Relaxed structures from a DFT study of Mg on Si's site at the 90° Shockley partial in Si (Fd-3m)

They can include metastable forms and reference structures, such as a clean host or a free molecule. Learned potentials proposed many of the starting structures, and made any amorphous part.

The defect in the dipole's cell (MgSi575), relaxed in r2SCAN:
576
Lattice="18.8602 -18.9094 0.0129 21.0645 18.9094 -0.0214 0 0 15.3992" pbc="T T T"
Si 19.654 -16.152 0.019
Si 21.839 -15.345 0.018
Si 15.062 -13.022 0.012
Si 21.74 -12.987 0.013
Si 17.285 -12.212 0.012
Si 23.925 -12.153 0.012
Si 17.257 -9.848 0.01
Si 23.901 -9.81 0.009
Si 19.484 -9.055 0.01
Si 19.517 -6.695 0.011
Si 26.133 -6.681 0.001
Si 8.26 -5.893 0.006
Si 15.062 -5.912 0.004
Si 21.746 -5.899 0.009
Si 28.347 -5.908 0.024
Si 34.849 -3.665 0.01
Si 28.396 -3.557 0.032
Si 15.164 -3.542 0.003
Si 21.851 -3.54 0.01
Si 3.69 -2.756 0.019
Si 17.437 -2.763 0.005
Si 24.085 -2.742 0.005
Si 17.732 -0.411 0.013
Si 1.099 0.395 0.032
Si 19.97 0.395 -0.004
Si 20.241 2.745 0.006
Si 26.92 2.728 0.025
Si 7.342 2.793 0.001
Si 13.736 2.895 0.017
Si 22.485 3.544 0.008
Si 36.274 3.528 0.021
Si 15.943 3.606 0.007
Si 29.302 5.813 0.041
Si 16.007 5.943 0.01
Si 22.602 5.902 0.004
Si 31.569 6.576 -0.007
Si 18.219 6.706 0.004
Si 24.845 6.681 0.006
Si 24.884 9.046 0.002
Si 11.641 9.075 -0.008
Si 18.248 9.051 0.007
Si 13.847 9.835 0.025
Si 20.455 9.844 -0.001
Si 27.12 9.829 0.011
Si 20.429 12.198 -0.001
Si 27.101 12.203 -0.002
Si 16.04 12.917 -0.002
Si 22.636 12.993 -0.005
Si 22.549 15.351 -0.006
Si 18.142 16.113 -0.001
Si 3.362 -0.397 0.081
Si 7.635 0.429 0.07
Si 34.088 2.648 0.056
Si 13.832 12.172 0.059
Si 30.614 -2.824 0.154
Si 29.167 3.445 0.163
Si 13.345 0.611 0.263
Si 31.213 -0.59 0.721
Si 11.132 0.617 1.255
Si 33.407 -0.632 1.704
Si 11.721 -3.436 1.803
Si 10.573 2.869 1.758
Si 18.422 -12.991 1.936
Si 25.025 -12.952 1.922
Si 13.887 -12.274 1.934
Si 20.63 -12.196 1.935
Si 13.887 -9.88 1.926
Si 20.597 -9.84 1.932
Si 27.187 -9.808 1.908
Si 9.424 -9.065 1.933
Si 16.126 -9.073 1.937
Si 29.404 -9.082 1.927
Si 22.805 -9.037 1.934
Si 29.401 -6.76 1.934
Si 9.435 -6.656 1.923
Si 16.163 -6.696 1.94
Si 22.835 -6.687 1.933
Si 18.41 -5.912 1.937
Si 25.051 -5.899 1.927
Si 11.685 -5.839 1.865
Si 4.841 -3.534 1.947
Si 18.515 -3.548 1.941
Si 25.143 -3.548 1.929
Si 33.775 -2.923 1.945
Si 20.765 -2.753 1.932
Si 14.055 -2.709 1.907
Si 21.033 -0.402 1.918
Si 27.616 -0.418 1.889
Si 23.298 0.395 1.874
Si 37.747 0.396 1.934
Si 23.557 2.746 1.944
Si 4.083 2.763 1.934
Si 16.952 2.754 1.937
Si 32.715 3.36 1.918
Si 19.176 3.543 1.934
Si 25.824 3.501 1.95
Si 6.232 3.614 1.905
Si 12.704 3.733 1.92
Si 32.712 5.775 1.913
Si 19.286 5.898 1.93
Si 25.96 5.875 1.928
Si 12.727 6.042 1.931
Si 14.941 6.744 1.934
Si 21.509 6.696 1.928
Si 8.341 6.777 1.862
Si 28.247 9.04 1.944
Si 14.949 9.073 1.947
Si 21.551 9.055 1.928
Si 17.154 9.838 1.933
Si 23.775 9.847 1.925
Si 17.129 12.177 1.938
Si 23.758 12.211 1.923
Si 19.319 12.979 1.927
Si 25.98 13.01 1.923
Si 19.234 15.327 1.927
Si 21.415 16.139 1.92
Si 21.111 18.497 1.934
Si 16.36 -16.156 1.958
Si 18.551 -15.345 1.951
Si 31.594 -5.995 2.017
Si 27.361 -2.772 1.962
Si 7.065 -2.708 1.954
Si 14.525 -0.378 2.009
Si 4.491 0.417 2
Si 16.741 0.398 1.961
Si 30.335 2.666 2.04
Si 28.22 6.651 1.962
Si 31.584 -3.664 2.096
Si 6.802 -0.34 2.106
Si 29.812 0.354 2.332
Si 11.232 -0.346 3.46
Si 34.287 0.335 3.704
Si 9.468 3.689 3.694
Si 26.089 -9.06 3.841
Si 12.771 -9.045 3.843
Si 12.791 -6.644 3.822
Si 10.662 -2.655 3.751
Si 24.293 -0.399 3.826
Si 36.592 -0.424 3.797
Si 26.512 0.377 3.781
Si 33.985 2.698 3.82
Si 13.673 2.783 3.826
Si 36.214 3.523 3.832
Si 9.447 6.015 3.765
Si 31.598 6.618 3.847
Si 24.855 6.692 3.846
Si 24.9 9.066 3.847
Si 27.143 12.261 3.846
Si 22.624 12.986 3.846
Si 22.532 15.341 3.844
Si 18.123 16.138 3.844
Si 19.665 -16.146 3.875
Si 21.846 -15.338 3.873
Si 15.064 -13.02 3.854
Si 21.736 -12.989 3.861
Si 17.287 -12.218 3.859
Si 23.927 -12.188 3.857
Si 10.542 -9.886 3.856
Si 17.261 -9.854 3.857
Si 23.89 -9.845 3.856
Si 19.486 -9.061 3.857
Si 19.521 -6.701 3.857
Si 26.094 -6.732 3.852
Si 28.309 -6.027 3.858
Si 15.052 -5.878 3.862
Si 21.745 -5.902 3.857
Si 8.325 -5.813 3.858
Si 28.335 -3.72 3.868
Si 34.835 -3.626 3.896
Si 15.125 -3.5 3.869
Si 21.85 -3.547 3.853
Si 8.317 -3.396 3.85
Si 3.665 -2.761 3.862
Si 24.076 -2.753 3.851
Si 17.418 -2.747 3.867
Si 3.351 -0.402 3.871
Si 17.713 -0.397 3.924
Si 1.124 0.406 3.853
Si 13.426 0.423 3.9
Si 19.983 0.393 3.877
Si 20.237 2.746 3.865
Si 26.963 2.707 3.874
Si 7.298 2.896 3.856
Si 22.475 3.544 3.862
Si 15.886 3.555 3.855
Si 29.339 5.82 3.904
Si 15.981 5.909 3.859
Si 22.609 5.907 3.851
Si 18.197 6.684 3.852
Si 11.638 6.781 3.852
Si 18.235 9.032 3.853
Si 11.635 9.102 3.86
Si 13.852 9.827 3.877
Si 20.441 9.835 3.852
Si 27.138 9.874 3.855
Si 13.84 12.153 3.911
Si 20.42 12.189 3.851
Si 16.028 12.946 3.87
Si 30.469 -2.857 4.034
Si 29.313 3.418 3.991
Si 7.71 0.606 4.121
Si 29.91 -0.608 4.541
Si 9.911 0.609 5.123
Si 27.693 -0.601 5.532
Si 10.442 2.855 5.627
Si 11.711 -3.443 5.737
Si 33.423 -0.433 5.724
Si 37.718 0.392 5.712
Si 8.355 6.757 5.715
Si 21.121 18.508 5.746
Si 16.305 -16.16 5.785
Si 18.513 -15.358 5.791
Si 18.414 -13 5.788
Si 25.023 -12.938 5.796
Si 13.937 -12.216 5.779
Si 20.623 -12.206 5.788
Si 20.587 -9.851 5.786
Si 13.913 -9.84 5.767
Si 27.193 -9.819 5.762
Si 9.425 -9.057 5.784
Si 16.148 -9.054 5.78
Si 22.795 -9.055 5.781
Si 29.398 -9.055 5.797
Si 9.434 -6.655 5.782
Si 16.18 -6.686 5.777
Si 22.818 -6.709 5.783
Si 29.398 -6.732 5.806
Si 31.603 -5.991 5.848
Si 18.424 -5.908 5.781
Si 25.029 -5.935 5.778
Si 11.681 -5.841 5.761
Si 25.093 -3.599 5.781
Si 4.825 -3.542 5.777
Si 18.532 -3.549 5.78
Si 27.303 -2.884 5.773
Si 20.782 -2.751 5.781
Si 33.713 -2.796 5.789
Si 7.038 -2.712 5.769
Si 14.016 -2.701 5.818
Si 21.06 -0.402 5.792
Si 4.334 0.41 5.822
Si 16.578 0.404 5.848
Si 23.299 0.405 5.775
Si 16.927 2.748 5.786
Si 4.094 2.774 5.782
Si 23.578 2.756 5.779
Si 19.153 3.537 5.778
Si 25.853 3.531 5.777
Si 32.857 3.501 5.78
Si 6.245 3.636 5.801
Si 12.652 3.589 5.755
Si 12.696 5.936 5.764
Si 19.279 5.895 5.777
Si 25.958 5.898 5.775
Si 32.779 5.873 5.769
Si 14.906 6.702 5.785
Si 21.503 6.692 5.772
Si 28.216 6.671 5.795
Si 14.931 9.044 5.8
Si 21.547 9.05 5.772
Si 28.248 9.056 5.778
Si 17.143 9.81 5.779
Si 23.77 9.841 5.768
Si 17.128 12.148 5.777
Si 23.752 12.204 5.766
Si 19.311 12.983 5.773
Si 25.969 13.009 5.763
Si 19.229 15.339 5.769
Si 21.416 16.145 5.768
Si 31.583 -3.669 5.906
Si 6.539 -0.376 5.882
Si 14.258 -0.338 5.948
Si 30.628 2.684 5.874
Si 31.238 0.381 6.182
Si 9.819 -0.375 7.308
Si 26.775 0.346 7.548
Si 10.414 -2.686 7.595
Si 24.452 -0.403 7.645
Si 34.531 0.367 7.606
Si 9.465 3.682 7.588
Si 9.438 6.006 7.643
Si 19.659 -16.15 7.71
Si 21.843 -15.344 7.715
Si 15.07 -13.005 7.711
Si 21.74 -12.987 7.713
Si 17.291 -12.207 7.714
Si 23.924 -12.154 7.713
Si 10.545 -9.875 7.712
Si 17.261 -9.841 7.711
Si 23.9 -9.812 7.709
Si 12.781 -9.063 7.695
Si 19.487 -9.052 7.711
Si 26.107 -9.027 7.688
Si 12.813 -6.677 7.673
Si 19.52 -6.692 7.712
Si 26.13 -6.687 7.704
Si 8.263 -5.89 7.707
Si 15.068 -5.903 7.704
Si 21.749 -5.898 7.71
Si 28.343 -5.916 7.727
Si 28.391 -3.571 7.736
Si 34.822 -3.642 7.683
Si 8.193 -3.516 7.698
Si 15.167 -3.536 7.704
Si 21.855 -3.539 7.711
Si 3.691 -2.754 7.718
Si 17.44 -2.76 7.705
Si 24.091 -2.745 7.704
Si 17.733 -0.41 7.714
Si 36.74 -0.418 7.663
Si 1.104 0.398 7.727
Si 19.971 0.395 7.696
Si 20.229 2.746 7.698
Si 27.004 2.708 7.662
Si 34.013 2.7 7.713
Si 7.344 2.793 7.702
Si 13.732 2.896 7.719
Si 29.323 3.44 7.703
Si 22.467 3.548 7.69
Si 36.229 3.539 7.702
Si 15.937 3.607 7.709
Si 29.345 5.839 7.705
Si 16.004 5.944 7.71
Si 22.597 5.906 7.696
Si 31.601 6.633 7.693
Si 18.216 6.706 7.704
Si 24.839 6.689 7.693
Si 11.641 6.75 7.685
Si 11.64 9.075 7.695
Si 18.246 9.05 7.705
Si 24.882 9.055 7.694
Si 13.845 9.835 7.729
Si 20.452 9.847 7.698
Si 27.111 9.856 7.691
Si 20.428 12.2 7.694
Si 27.098 12.222 7.688
Si 16.027 12.934 7.689
Si 22.635 12.996 7.693
Si 22.55 15.353 7.69
Si 18.117 16.128 7.69
Si 3.365 -0.396 7.779
Si 7.637 0.429 7.77
Si 13.828 12.17 7.763
Si 30.605 -2.834 7.867
Si 13.344 0.611 7.964
Si 31.144 -0.59 8.376
Si 11.132 0.617 8.957
Si 33.36 -0.624 9.359
Si 11.721 -3.433 9.506
Si 10.573 2.869 9.461
Si 16.359 -16.157 9.621
Si 18.55 -15.346 9.635
Si 18.423 -12.991 9.637
Si 25.026 -12.951 9.623
Si 13.889 -12.271 9.634
Si 20.63 -12.195 9.637
Si 13.888 -9.877 9.628
Si 20.598 -9.839 9.634
Si 27.188 -9.806 9.61
Si 9.426 -9.058 9.641
Si 16.127 -9.072 9.638
Si 29.404 -9.077 9.632
Si 22.807 -9.035 9.636
Si 29.403 -6.753 9.641
Si 9.437 -6.651 9.63
Si 16.164 -6.694 9.64
Si 22.838 -6.685 9.635
Si 18.411 -5.911 9.638
Si 25.054 -5.895 9.629
Si 11.687 -5.835 9.569
Si 4.841 -3.534 9.647
Si 18.517 -3.546 9.641
Si 25.147 -3.544 9.633
Si 33.765 -2.912 9.627
Si 20.768 -2.752 9.632
Si 14.056 -2.708 9.609
Si 21.042 -0.401 9.616
Si 27.619 -0.41 9.596
Si 23.313 0.395 9.567
Si 37.742 0.394 9.604
Si 23.566 2.748 9.596
Si 4.084 2.763 9.632
Si 16.953 2.755 9.637
Si 32.716 3.37 9.627
Si 19.177 3.543 9.633
Si 25.836 3.509 9.578
Si 6.232 3.615 9.605
Si 12.704 3.733 9.624
Si 32.712 5.784 9.617
Si 19.287 5.898 9.628
Si 25.959 5.885 9.603
Si 12.728 6.042 9.632
Si 14.942 6.743 9.636
Si 21.509 6.696 9.625
Si 28.209 6.692 9.61
Si 8.342 6.779 9.564
Si 14.951 9.071 9.647
Si 21.552 9.055 9.624
Si 28.243 9.068 9.606
Si 17.154 9.839 9.628
Si 23.775 9.848 9.621
Si 17.128 12.179 9.621
Si 23.758 12.211 9.62
Si 19.319 12.98 9.62
Si 25.981 13.01 9.623
Si 19.232 15.328 9.607
Si 21.414 16.139 9.613
Si 21.108 18.497 9.62
Si 31.596 -5.992 9.727
Si 27.364 -2.763 9.661
Si 7.066 -2.709 9.655
Si 14.525 -0.377 9.71
Si 4.493 0.417 9.7
Si 16.741 0.399 9.662
Si 30.335 2.687 9.684
Si 31.58 -3.662 9.804
Si 6.803 -0.34 9.806
Si 29.811 0.384 10.025
Si 11.232 -0.346 11.162
Si 34.316 0.288 11.359
Si 9.467 3.689 11.395
Si 12.763 -9.059 11.545
Si 26.099 -9.042 11.542
Si 12.788 -6.652 11.525
Si 10.661 -2.655 11.453
Si 24.304 -0.392 11.529
Si 36.617 -0.441 11.475
Si 1.12 0.404 11.543
Si 26.522 0.399 11.485
Si 34.052 2.648 11.473
Si 26.899 2.746 11.519
Si 13.677 2.783 11.528
Si 22.5 3.541 11.542
Si 29.15 3.542 11.487
Si 36.258 3.51 11.513
Si 22.614 5.905 11.544
Si 29.28 5.881 11.542
Si 9.447 6.015 11.465
Si 31.571 6.582 11.548
Si 24.859 6.688 11.537
Si 18.237 9.033 11.549
Si 24.902 9.062 11.541
Si 20.445 9.834 11.55
Si 27.142 9.861 11.548
Si 20.421 12.188 11.546
Si 27.144 12.251 11.544
Si 22.626 12.983 11.544
Si 22.532 15.339 11.539
Si 18.14 16.125 11.534
Si 19.662 -16.147 11.565
Si 21.845 -15.337 11.569
Si 15.054 -13.037 11.552
Si 21.739 -12.985 11.561
Si 17.281 -12.225 11.561
Si 23.931 -12.18 11.558
Si 10.538 -9.909 11.566
Si 17.256 -9.86 11.558
Si 23.899 -9.834 11.556
Si 19.483 -9.063 11.559
Si 19.52 -6.703 11.558
Si 26.112 -6.707 11.554
Si 28.33 -5.986 11.563
Si 15.048 -5.884 11.563
Si 21.745 -5.9 11.558
Si 8.323 -5.814 11.562
Si 28.363 -3.662 11.577
Si 34.852 -3.64 11.564
Si 15.125 -3.503 11.57
Si 21.851 -3.545 11.554
Si 8.315 -3.397 11.553
Si 3.666 -2.765 11.562
Si 17.417 -2.749 11.567
Si 24.078 -2.745 11.551
Si 3.349 -0.405 11.568
Si 17.716 -0.397 11.622
Si 13.427 0.423 11.601
Si 19.987 0.393 11.573
Si 20.254 2.746 11.555
Si 7.296 2.896 11.557
Si 15.891 3.554 11.558
Si 15.985 5.908 11.559
Si 18.201 6.684 11.552
Si 11.639 6.782 11.553
Si 11.637 9.103 11.56
Si 13.855 9.824 11.579
Si 13.846 12.149 11.611
Si 16.036 12.933 11.557
Si 30.505 -2.784 11.743
Si 7.709 0.605 11.822
Si 29.972 -0.475 12.284
Si 9.91 0.609 12.824
Si 27.727 -0.533 13.258
Si 10.443 2.855 13.327
Si 11.709 -3.447 13.437
Si 33.568 -0.525 13.417
Si 37.725 0.379 13.406
Si 8.356 6.76 13.414
Si 21.127 18.505 13.442
Si 16.317 -16.173 13.484
Si 18.522 -15.363 13.49
Si 18.413 -13.004 13.488
Si 25.024 -12.936 13.496
Si 13.884 -12.3 13.478
Si 20.623 -12.206 13.487
Si 13.88 -9.894 13.467
Si 20.59 -9.849 13.485
Si 27.196 -9.814 13.461
Si 9.419 -9.071 13.485
Si 16.125 -9.087 13.48
Si 22.799 -9.048 13.48
Si 29.401 -9.048 13.494
Si 9.432 -6.665 13.483
Si 16.165 -6.708 13.477
Si 22.825 -6.699 13.482
Si 29.404 -6.721 13.505
Si 31.61 -5.981 13.542
Si 18.413 -5.921 13.48
Si 25.038 -5.915 13.478
Si 11.677 -5.847 13.461
Si 4.825 -3.552 13.478
Si 18.525 -3.558 13.479
Si 25.107 -3.575 13.481
Si 33.771 -2.871 13.492
Si 20.776 -2.755 13.48
Si 27.317 -2.83 13.477
Si 7.034 -2.712 13.469
Si 14.015 -2.703 13.517
Si 21.058 -0.404 13.491
Si 4.329 0.41 13.521
Si 16.581 0.403 13.546
Si 23.295 0.407 13.473
Si 16.941 2.748 13.484
Mg 30.383 2.674 13.502
Si 4.087 2.775 13.482
Si 23.576 2.758 13.479
Si 33.012 3.277 13.475
Si 19.173 3.536 13.476
Si 25.843 3.536 13.478
Si 6.241 3.637 13.5
Si 12.653 3.588 13.454
Si 32.7 5.716 13.47
Si 12.698 5.935 13.463
Si 19.285 5.895 13.476
Si 25.949 5.899 13.475
Si 14.909 6.7 13.485
Si 21.512 6.686 13.472
Si 28.207 6.657 13.501
Si 14.935 9.041 13.5
Si 21.552 9.046 13.472
Si 28.243 9.04 13.483
Si 17.147 9.808 13.477
Si 23.776 9.834 13.47
Si 17.133 12.147 13.474
Si 23.753 12.198 13.467
Si 19.318 12.976 13.471
Si 25.973 12.994 13.467
Si 19.237 15.329 13.467
Si 21.421 16.142 13.466
Si 31.602 -3.65 13.599
Si 6.535 -0.376 13.581
Si 14.26 -0.339 13.647
Si 31.494 0.316 13.939
Si 9.818 -0.376 15.007
Si 10.411 -2.687 15.294
Si 34.594 0.322 15.34
Si 26.748 0.369 15.267
Si 9.463 3.682 15.286
Si 9.439 6.006 15.341
Si 10.536 -9.913 15.404
Si 12.768 -9.085 15.392
Si 26.109 -9.023 15.386
Si 12.808 -6.691 15.37
Si 8.19 -3.517 15.396
Si 24.438 -0.4 15.35
Si 36.793 -0.436 15.381
Si 11.642 6.75 15.382
